Relaxed surfaces of Pd6SnSi2 (P-6)

Miller indices refer to the conventional cell with roughly a = 6.7 Å, c = 3.5 Å. A slab's termination, or an adsorbate's site, needn't be the most stable one. Unless it was free, the lattice is the bulk crystal's, which may come from another functional.

A (11-21) slab with O added as an adsorbate (OPd18Si6Sn3), relaxed in RPBE with the first 15 atoms held:
28
Lattice="7.705 0 0 -1.4783 7.5618 0 0 0 20.4013" pbc="T T F"
Sn -0.1 3.073 5.851
Si 3.254 0.713 6.049
Pd 4.911 2.579 6.174
Pd 1.433 5.799 6.358
Pd 3.95 7.164 6.481
Pd 0.875 0.411 6.584
Pd 6.224 5.232 6.601
Si 3.88 4.801 6.965
Pd 2.282 2.907 7.099
Sn 6.227 1.324 8.339
Si 0.105 6.365 8.339
Pd 3.4 0.593 8.428
Pd -0.07 3.851 8.742
Pd 2.381 5.254 8.938
Pd 4.699 3.381 8.966
Pd 5.33 6.159 9.101
Pd 0.841 0.991 9.538
Si 2.345 2.927 9.584
Pd 0.328 6.176 10.724
Si 6.182 4.299 10.826
Pd 6.112 1.793 11.076
Sn 3.087 6.856 11.09
Pd 3.033 1.469 11.371
Pd 0.791 3.398 11.417
Pd 3.738 4.223 11.363
Si 0.713 1.063 12.011
Pd 5.56 6.3 12.035
O 0.351 0.209 13.319

A (11-21) slab with O added as an adsorbate (OPd18Si6Sn3), relaxed in RPBE with the first 14 atoms held:
28
Lattice="7.705 0 0 -1.4783 7.5618 0 0 0 20.4013" pbc="T T F"
Si 0.588 0.929 5.975
Pd 5.508 6.516 5.999
Pd 2.943 1.441 6.443
Pd 0.758 3.335 6.502
Pd 3.738 4.2 6.528
Pd 6.047 1.756 6.785
Sn 3.006 6.852 6.79
Si 6.185 4.327 7.045
Pd 0.309 6.18 7.133
Pd 0.834 0.976 8.341
Si 2.374 2.883 8.339
Pd 5.376 6.128 8.832
Pd 4.699 3.381 8.935
Pd 2.381 5.254 8.964
Pd -0.079 3.817 9.117
Pd 3.464 0.606 9.328
Sn 6.2 1.26 9.592
Si 0.074 6.305 9.569
Pd 2.299 2.833 10.763
Si 3.924 4.735 10.885
Pd 0.753 0.371 11.289
Pd 6.251 5.192 11.29
Pd 3.909 7.028 11.388
Pd 1.408 5.646 11.517
Si 3.067 0.525 11.795
Pd 4.975 2.665 11.759
Sn -0.044 3.063 12.083
O 3.979 1.081 13.012

A (11-21) slab with O added as an adsorbate (OPd18Si6Sn3), relaxed in RPBE with the first 15 atoms held:
28
Lattice="7.705 0 0 -1.4783 7.5618 0 0 0 20.4013" pbc="T T F"
Sn -0.1 3.073 5.851
Si 3.254 0.713 6.049
Pd 4.911 2.579 6.174
Pd 1.433 5.799 6.358
Pd 3.95 7.164 6.481
Pd 0.875 0.411 6.584
Pd 6.224 5.232 6.601
Si 3.88 4.801 6.965
Pd 2.282 2.907 7.099
Sn 6.227 1.324 8.339
Si 0.105 6.365 8.339
Pd 3.4 0.593 8.428
Pd -0.07 3.851 8.742
Pd 2.381 5.254 8.938
Pd 4.699 3.381 8.966
Pd 5.36 6.149 9.071
Pd 0.851 1.037 9.505
Si 2.322 2.941 9.598
Si 6.187 4.294 10.825
Pd 0.282 6.239 10.768
Pd 6.078 1.703 11.094
Sn 2.982 6.86 11.106
Pd 3.056 1.506 11.37
Pd 0.706 3.405 11.418
Pd 3.734 4.223 11.358
Si 0.561 0.753 11.932
Pd 5.452 6.395 11.934
O 1.257 1.67 13.063

A (11-21) slab with CO added as an adsorbate (COPd18Si6Sn3), relaxed in RPBE with the first 15 atoms held:
29
Lattice="7.705 0 0 -1.4783 7.5618 0 0 0 20.4013" pbc="T T F"
Sn -0.1 3.073 5.851
Si 3.254 0.713 6.049
Pd 4.911 2.579 6.174
Pd 1.433 5.799 6.358
Pd 3.95 7.164 6.481
Pd 0.875 0.411 6.584
Pd 6.224 5.232 6.601
Si 3.88 4.801 6.965
Pd 2.282 2.907 7.099
Sn 6.227 1.324 8.339
Si 0.105 6.365 8.339
Pd 3.4 0.593 8.428
Pd -0.07 3.851 8.742
Pd 2.381 5.254 8.938
Pd 4.699 3.381 8.966
Pd 5.341 6.153 9.096
Pd 0.86 1.033 9.419
Si 2.362 2.93 9.608
Si 6.252 4.339 10.81
Pd 0.303 6.244 10.755
Sn 3.065 6.923 10.985
Pd 6.094 1.74 11.086
Pd 2.932 1.42 11.447
Pd 0.751 3.329 11.419
Pd 3.752 4.162 11.475
Si 0.595 0.851 11.816
Pd 5.501 6.453 11.943
C 3.58 4.159 13.385
O 3.483 4.106 14.534

A (11-21) slab with CO added as an adsorbate (COPd18Si6Sn3), relaxed in RPBE with the first 15 atoms held:
29
Lattice="7.705 0 0 -1.4783 7.5618 0 0 0 20.4013" pbc="T T F"
Sn -0.1 3.073 5.851
Si 3.254 0.713 6.049
Pd 4.911 2.579 6.174
Pd 1.433 5.799 6.358
Pd 3.95 7.164 6.481
Pd 0.875 0.411 6.584
Pd 6.224 5.232 6.601
Si 3.88 4.801 6.965
Pd 2.282 2.907 7.099
Sn 6.227 1.324 8.339
Si 0.105 6.365 8.339
Pd 3.4 0.593 8.428
Pd -0.07 3.851 8.742
Pd 2.381 5.254 8.938
Pd 4.699 3.381 8.966
Pd 5.374 6.16 9.092
Pd 0.868 1.034 9.435
Si 2.34 2.924 9.591
Si 6.165 4.298 10.835
Pd 0.253 6.239 10.772
Pd 6.012 1.629 11.082
Sn 2.942 6.804 11.2
Pd 0.649 3.279 11.42
Pd 3.642 4.089 11.436
Pd 2.851 1.434 11.619
Si 0.486 0.774 11.805
Pd 5.431 6.355 11.984
C 3.361 2.951 13.072
O 3.43 2.87 14.237
